Relaxed surfaces of InAlSn4Na2 (P21)

Miller indices refer to the conventional cell with roughly a = 6.5 Å, b = 11.3 Å, c = 6.3 Å, beta = 90.3°. A slab's termination, or an adsorbate's site, needn't be the most stable one. Unless it was free, the lattice is the bulk crystal's, which may come from another functional.

A (110) slab (4 Al, 4 In, 8 Na and 16 Sn atoms), relaxed in r2SCAN with the first 12 atoms held:
32
Lattice="6.268 0 0 -0.0345 13.0177 0 0 0 24.9139" pbc="T T F"
Al 3.19 1.462 11.004
Sn 1.123 3.282 11.102
Al 2.975 8.087 11.206
Sn 0.994 9.985 11.159
Na 5.174 5.686 11.297
Na 4.143 11.243 11.88
Na 0.99 0.175 13.034
Sn 4.025 1.361 13.64
Na 1.987 5.701 13.562
In 6.075 3.325 13.674
Sn 4.137 8.091 13.715
In 0.055 9.95 13.876
Na 0.969 9.957 7.583
Sn 3.946 4.689 7.71
Sn 3.916 10.971 7.713
Na 1.854 2.378 8.038
In 6.007 6.527 8.443
In 5.733 12.994 8.539
Sn 5.105 2.612 9.413
Sn 5.006 8.989 9.559
Sn 2.079 12.29 9.677
Sn 2.161 5.758 9.856
Sn 5.098 5.676 15.101
Sn 5.034 12.174 15.238
Sn 1.96 2.364 15.468
Sn 2.056 8.813 15.618
Al 2.576 11.409 16.192
Al 2.738 4.836 16.321
Na 4.976 2.421 16.759
Na 5.064 9.038 16.856
Sn 0.836 6.611 17.119
Sn 0.85 0.212 17.152

A (001) slab (4 Al, 4 In, 8 Na and 16 Sn atoms), relaxed in r2SCAN:
32
Lattice="6.4865 0 0 0 11.2866 0 0 0 27.0885" pbc="T T F"
Na 2.332 4.865 8.052
Sn 5.561 6.566 8.124
In 1.535 8.048 8.43
Sn 3.22 1.858 8.654
Na 6.285 0.523 8.978
Sn 3.056 10.286 9.43
Sn 5.619 3.847 9.472
Al 5.092 8.459 10.177
Al 1.505 2.848 10.614
Sn 3.619 4.429 11.433
Na 0.616 6.082 11.401
Sn 0.784 9.812 11.368
Sn 4.091 7.112 12.375
Sn 0.452 1.212 12.511
Na 3.963 10.753 12.473
In 4.618 2.67 13.465
In 1.802 8.313 13.623
Na 2.456 5.109 14.616
Sn 5.968 6.855 14.577
Sn 2.329 1.469 14.713
Na 5.803 0.438 15.688
Sn 5.636 4.169 15.72
Sn 2.801 10.072 15.655
Al 4.915 8.491 16.475
Al 1.328 2.816 16.911
Sn 0.801 9.49 17.617
Sn 3.364 4.643 17.659
Na 0.135 6.166 18.11
Sn 3.199 7.501 18.435
In 4.885 2.404 18.659
Sn 0.858 0.923 18.964
Na 4.088 10.508 19.036

A (001) slab (4 Al, 4 In, 8 Na and 16 Sn atoms), relaxed in r2SCAN:
32
Lattice="6.4865 0 0 0 11.2866 0 0 0 27.0885" pbc="T T F"
Na 2.341 4.928 8.122
Sn 5.592 6.537 8.141
Sn 3.167 1.814 8.497
In 1.413 8.154 8.468
Na 6.253 0.499 8.947
Sn 5.573 3.777 9.465
Sn 3.037 10.299 9.479
Al 5.081 8.452 10.19
Al 1.535 2.809 10.544
Sn 3.589 4.45 11.423
Na 0.573 6.042 11.404
Sn 0.755 9.834 11.404
Sn 4.078 7.116 12.399
Sn 0.452 1.243 12.495
Na 3.988 10.724 12.517
In 4.621 2.69 13.446
In 1.799 8.334 13.643
Na 2.432 5.081 14.571
Sn 5.968 6.887 14.594
Sn 2.342 1.473 14.69
Na 5.847 0.399 15.685
Sn 5.665 4.191 15.685
Sn 2.831 10.094 15.666
Al 4.885 8.452 16.544
Al 1.339 2.809 16.899
Sn 3.383 4.656 17.61
Sn 0.847 9.42 17.623
Na 0.167 6.142 18.142
In 5.007 2.511 18.621
Sn 3.253 7.457 18.591
Sn 0.828 0.894 18.947
Na 4.079 10.571 18.966

A (110) slab (8 Al, 8 In, 16 Na and 32 Sn atoms), relaxed in r2SCAN with the first 22 atoms held:
64
Lattice="12.536 0 0 -0.0345 13.0177 0 0 0 26.0676" pbc="T T F"
Sn 5.136 5.69 11.125
Sn 11.404 5.69 11.125
Sn 5.007 12.151 11.322
Sn 11.275 12.151 11.322
Sn 1.993 2.529 11.475
Sn 8.261 2.529 11.475
Sn 2.105 8.991 11.705
Sn 8.373 8.991 11.705
Al 3.156 4.694 12.742
Al 9.424 4.694 12.742
Sn 1.088 6.514 12.839
Sn 7.356 6.514 12.839
Sn 0.994 0.199 12.897
Sn 7.262 0.199 12.897
Al 2.94 11.319 12.944
Al 9.208 11.319 12.944
Na 5.14 8.918 13.034
Na 11.408 8.918 13.034
Na 4.143 1.457 13.617
Na 10.411 1.457 13.617
Na 0.956 3.407 14.771
Na 7.224 3.407 14.771
Na 3.106 10.803 8.978
Na 9.493 10.875 8.957
Na 0.714 0.281 9.108
Na 3.034 4.443 9.14
Na 0.879 7.248 9.082
Na 7.005 0.319 9.166
Sn 3.794 1.111 9.522
Sn 10.055 1.111 9.55
Sn 3.948 7.805 9.613
Sn 10.331 7.978 9.646
Na 8.172 5.693 9.773
In 0.007 10.034 9.867
In 6.136 9.758 10.03
In 12.012 3.142 10.107
In 5.769 3.093 10.193
Na 7.837 9.303 15.167
Na 1.446 9.508 15.224
Sn 4.008 4.565 15.325
Sn 10.329 4.551 15.335
In 6.074 6.538 15.447
Sn 10.444 11.151 15.408
In 12.429 6.519 15.484
Sn 4.172 11.265 15.465
In 0.112 0.091 15.634
In 6.442 0.169 15.72
Sn 5.031 8.839 16.818
Sn 11.276 8.756 16.838
Sn 4.723 2.265 16.876
Sn 11.334 2.325 16.928
Sn 8.256 5.569 17.079
Sn 1.969 5.446 17.192
Sn 8.327 11.76 17.351
Sn 2.089 11.929 17.372
Al 8.973 1.293 17.735
Al 2.65 7.951 17.86
Al 2.32 1.507 17.988
Al 8.885 8.032 17.973
Sn 7.111 3.178 18.12
Na 11.369 12.156 18.634
Sn 0.806 9.709 18.796
Sn 0.666 3.48 18.905
Sn 6.943 9.733 18.896

A (110) slab (8 Al, 8 In, 16 Na and 32 Sn atoms), relaxed in r2SCAN with the first 22 atoms held:
64
Lattice="12.536 0 0 -0.0345 13.0177 0 0 0 26.0676" pbc="T T F"
Sn 5.136 5.69 11.125
Sn 11.404 5.69 11.125
Sn 5.007 12.151 11.322
Sn 11.275 12.151 11.322
Sn 1.993 2.529 11.475
Sn 8.261 2.529 11.475
Sn 2.105 8.991 11.705
Sn 8.373 8.991 11.705
Al 3.156 4.694 12.742
Al 9.424 4.694 12.742
Sn 1.088 6.514 12.839
Sn 7.356 6.514 12.839
Sn 0.994 0.199 12.897
Sn 7.262 0.199 12.897
Al 2.94 11.319 12.944
Al 9.208 11.319 12.944
Na 5.14 8.918 13.034
Na 11.408 8.918 13.034
Na 4.143 1.457 13.617
Na 10.411 1.457 13.617
Na 0.956 3.407 14.771
Na 7.224 3.407 14.771
Na 3.129 10.812 8.977
Na 9.441 10.862 8.966
Na 0.713 0.292 9.109
Na 6.998 0.295 9.139
Na 3.054 4.442 9.129
Na 0.893 7.231 9.105
Sn 3.792 1.117 9.526
Sn 10.052 1.116 9.545
Sn 3.973 7.825 9.617
Sn 10.322 7.97 9.65
Na 8.156 5.696 9.764
In -0.001 10.023 9.887
In 6.181 9.809 9.962
In 12.014 3.143 10.111
In 5.776 3.094 10.186
Na 7.841 9.299 15.175
Na 1.443 9.507 15.22
Sn 4.014 4.562 15.32
Sn 10.33 4.554 15.337
Sn 10.448 11.158 15.409
In 6.084 6.531 15.45
In 12.429 6.523 15.483
Sn 4.168 11.248 15.46
In 0.122 0.093 15.637
In 6.429 0.15 15.713
Sn 5.019 8.826 16.813
Sn 11.262 8.757 16.837
Sn 4.747 2.264 16.867
Sn 11.325 2.323 16.93
Sn 8.255 5.552 17.092
Sn 1.971 5.434 17.187
Sn 8.327 11.765 17.348
Sn 2.095 11.92 17.377
Al 8.949 1.306 17.734
Al 2.641 7.943 17.853
Al 2.351 1.5 17.97
Al 8.876 8.014 17.973
Sn 7.102 3.189 18.191
Na 11.365 12.164 18.63
Sn 0.798 9.703 18.785
Sn 0.679 3.456 18.888
Sn 6.94 9.729 18.879

A (120) slab (6 Al, 6 In, 12 Na and 24 Sn atoms), relaxed in r2SCAN with the first 18 atoms held:
48
Lattice="6.268 0 0 -0.069 17.1953 0 0 0 27.6546" pbc="T T F"
In 0.09 0.78 11.667
Al 3.156 9.015 11.73
Sn 4.103 16.166 12.122
Sn 5.042 3.296 12.207
Na 1.952 13.857 12.761
Sn 0.994 4.818 13.346
Sn 2.139 0.434 13.602
Na 4.143 6.242 13.616
In 6.04 11.649 13.643
Al 2.975 3.04 14.011
Na 0.956 8.462 14.068
Sn 5.101 14.321 14.134
Sn 3.991 9.781 14.253
Na 5.174 0.8 14.882
Sn 1.959 11.448 15.498
Sn 1.054 15.66 15.484
In 0.055 5.674 15.925
Al 3.121 13.909 15.987
Sn 3.964 10.995 7.536
In 6.008 12.924 7.869
Na 1.847 8.945 8.625
Sn 5.295 15.606 8.631
Sn 1.15 0.273 8.987
Na 4.125 1.416 9.178
Sn 2.237 12.74 9.222
Na 0.968 3.533 9.773
Sn 3.954 4.623 9.83
Al 2.806 15.424 9.759
In 5.761 6.805 9.864
Sn 5.115 9.594 9.86
Na 4.889 12.974 10.978
Sn 2.087 6.491 11.174
Sn 1.147 10.861 11.205
Sn 4.19 3.787 16.387
Sn 5.08 8.242 16.499
Na 1.697 1.794 16.751
Al 2.605 7.855 17.654
Sn 0.876 9.954 17.804
Sn 2.112 5.196 17.899
Na 4.12 11.099 17.943
In 5.943 16.443 17.955
Sn 5.24 2.006 18.455
Na 0.922 13.246 18.524
Sn 4.109 14.291 18.558
Na 5.096 5.679 19.064
Sn 2.269 16.314 19.208
Al 2.894 1.711 19.726
Sn 0.959 3.564 20.062

A (130) slab (8 Al, 8 In, 16 Na and 32 Sn atoms), relaxed in r2SCAN with the first 28 atoms held:
64
Lattice="6.268 0 0 -0.1034 22.4954 0 0 0 26.6889" pbc="T T F"
In 0.055 14.242 10.805
Sn 5.007 16.814 10.859
Sn 4.06 1.073 11.641
Sn 4.137 12.551 11.595
Sn 1.123 7.079 11.736
Sn 0.96 18.524 11.689
Na 4.109 19.974 11.685
Na 0.922 22.239 11.709
Sn 2.027 2.947 12.548
Al 3.19 5.455 12.562
Na 1.987 10.404 12.658
Al 2.94 16.904 12.679
Sn 2.105 14.268 12.77
In 6.075 8.403 13.943
Sn 5.136 11.12 13.919
Na 5.14 14.869 13.958
In 0.021 19.853 14.06
Sn 4.973 22.425 14.113
Sn 4.103 18.162 14.849
Sn 1.029 1.64 14.944
Na 4.178 3.089 14.939
Sn 4.025 6.684 14.895
Na 0.99 5.355 14.963
Sn 1.088 12.69 14.991
Sn 1.993 8.557 15.802
Al 3.156 11.066 15.817
Al 3.009 0.019 15.933
Na 1.952 16.015 15.912
In 6.036 8.527 7.948
In 5.868 19.681 8.038
Na 4.189 3.09 8.122
Sn 5.359 22.466 8.092
Sn 4.033 6.526 8.166
Sn 5.336 11.267 8.182
Na 4.108 14.336 8.25
Sn 3.958 17.619 8.237
Sn 1.135 13.148 8.322
Sn 1.244 1.811 8.417
Na 0.977 16.538 8.434
Na 1.145 5.276 8.519
Sn 2.159 19.72 9.252
Al 2.959 22.39 9.295
Sn 2.226 8.554 9.419
Al 2.896 11.291 9.411
Sn 5.122 5.571 10.697
In 6.107 2.887 10.771
Na 4.944 9.159 11.046
Sn 2.057 19.884 15.986
Sn 5.217 16.809 17.235
In 6.082 14.006 17.317
In 6.213 2.898 17.393
Sn 5.252 5.639 17.386
Sn 4.29 0.875 18.231
Na 4.22 8.737 18.249
Sn 4.178 12.026 18.222
Na 4.314 19.949 18.23
Al 2.794 5.626 18.444
Sn 0.97 7.599 18.376
Sn 0.99 18.683 18.436
Na 0.998 10.98 18.468
Sn 2.463 2.95 18.645
Na 0.989 22.216 18.565
Sn 2.368 14.146 18.686
Al 2.921 16.779 18.722

A (011) slab (8 Al, 8 In, 16 Na and 32 Sn atoms), relaxed in r2SCAN with the first 22 atoms held:
64
Lattice="12.9729 0 0 0.0333 12.9102 0 0 0 25.7793" pbc="T T F"
Sn 2.49 10.503 11.23
Sn 8.976 10.503 11.23
Na 5.824 9.313 11.578
Na 12.311 9.313 11.578
Sn 3.963 3.663 11.923
Sn 10.45 3.663 11.923
Sn 0.649 6.52 12.494
Sn 7.136 6.52 12.494
Na 2.585 0.853 12.89
Na 9.071 0.853 12.89
Sn 5.804 12.498 13.353
Sn 12.29 12.498 13.353
In 1.704 4.117 13.667
In 8.191 4.117 13.667
Sn 5.847 2.458 13.805
Sn 12.334 2.458 13.805
Na 3.835 6.795 13.813
Na 10.322 6.795 13.813
Al 1.488 10.839 13.775
Al 7.974 10.839 13.775
Sn 0.572 8.42 14.691
Sn 7.059 8.42 14.691
Na 2.284 3.175 7.076
Sn 5.509 2.506 7.624
Sn 12.129 2.474 7.841
Sn 12.577 5.351 8.221
Sn 5.23 5.453 8.218
Na 3.764 9.703 8.399
Na 10.592 9.774 8.43
In 2.363 5.953 8.725
Al 7.442 0.887 8.783
In 7.052 7.716 8.757
Al 0.952 0.784 9.034
Sn 0.593 11.046 9.034
Sn 7.076 11.031 9.065
Sn 3.581 1.727 9.731
Sn 10.023 1.728 9.704
Na 7.201 3.693 10.427
In 4.841 12.204 10.639
In 11.34 12.236 10.636
Na 0.631 3.431 10.701
Al 11.514 5.926 10.731
Sn 9.244 7.602 10.743
Al 4.941 6.027 10.918
Sn 2.765 7.694 10.928
Sn 3.629 11.818 15.248
Sn 10.129 11.821 15.23
In 10.96 9.137 15.799
In 4.431 9.16 15.87
Al 4.718 2.805 16.274
Al 11.262 2.754 16.308
Sn 2.905 4.904 16.257
Sn 9.431 4.865 16.252
Na 0.342 12.46 16.415
Na 6.573 12.735 16.382
Sn 1.048 2.781 16.697
Sn 7.467 2.869 16.76
Na 6.033 5.927 16.826
Na 12.585 5.855 16.8
Sn 8.788 7.627 16.972
Sn 2.271 7.656 17.03
Sn 3.188 0.847 17.416
Sn 9.599 0.86 17.391
Na 9.278 10.63 18.198

A (011) slab (8 Al, 8 In, 16 Na and 32 Sn atoms), relaxed in r2SCAN with the first 22 atoms held:
64
Lattice="12.9729 0 0 0.0333 12.9102 0 0 0 25.7793" pbc="T T F"
Sn 2.49 10.503 11.23
Sn 8.976 10.503 11.23
Na 5.824 9.313 11.578
Na 12.311 9.313 11.578
Sn 3.963 3.663 11.923
Sn 10.45 3.663 11.923
Sn 0.649 6.52 12.494
Sn 7.136 6.52 12.494
Na 2.585 0.853 12.89
Na 9.071 0.853 12.89
Sn 5.804 12.498 13.353
Sn 12.29 12.498 13.353
In 1.704 4.117 13.667
In 8.191 4.117 13.667
Sn 5.847 2.458 13.805
Sn 12.334 2.458 13.805
Na 3.835 6.795 13.813
Na 10.322 6.795 13.813
Al 1.488 10.839 13.775
Al 7.974 10.839 13.775
Sn 0.572 8.42 14.691
Sn 7.059 8.42 14.691
Na 2.292 3.178 7.076
Sn 5.498 2.5 7.633
Sn 12.153 2.493 7.919
Sn 5.232 5.448 8.196
Sn 12.584 5.373 8.23
Na 3.794 9.692 8.408
Na 10.566 9.774 8.426
In 2.376 5.963 8.714
Al 7.406 0.876 8.819
In 7.03 7.716 8.765
Al 0.971 0.763 9.047
Sn 0.593 11.029 9.027
Sn 7.086 11.024 9.051
Sn 3.586 1.718 9.741
Sn 10.006 1.725 9.708
Na 7.212 3.716 10.414
In 4.855 12.2 10.638
In 11.347 12.236 10.632
Na 0.656 3.443 10.72
Al 11.508 5.932 10.738
Sn 9.239 7.602 10.737
Al 4.942 6.022 10.906
Sn 2.768 7.693 10.931
Sn 3.632 11.816 15.243
Sn 10.128 11.821 15.226
In 10.967 9.137 15.795
In 4.426 9.159 15.866
Al 4.709 2.806 16.272
Al 11.257 2.754 16.306
Sn 2.899 4.908 16.258
Sn 9.424 4.86 16.264
Na 0.339 12.45 16.423
Na 6.571 12.729 16.385
Sn 1.046 2.782 16.698
Sn 7.46 2.863 16.757
Na 6.032 5.926 16.825
Na 12.581 5.857 16.814
Sn 8.793 7.627 16.968
Sn 2.266 7.658 17.035
Sn 3.183 0.844 17.41
Sn 9.6 0.86 17.385
Na 9.313 10.629 18.198
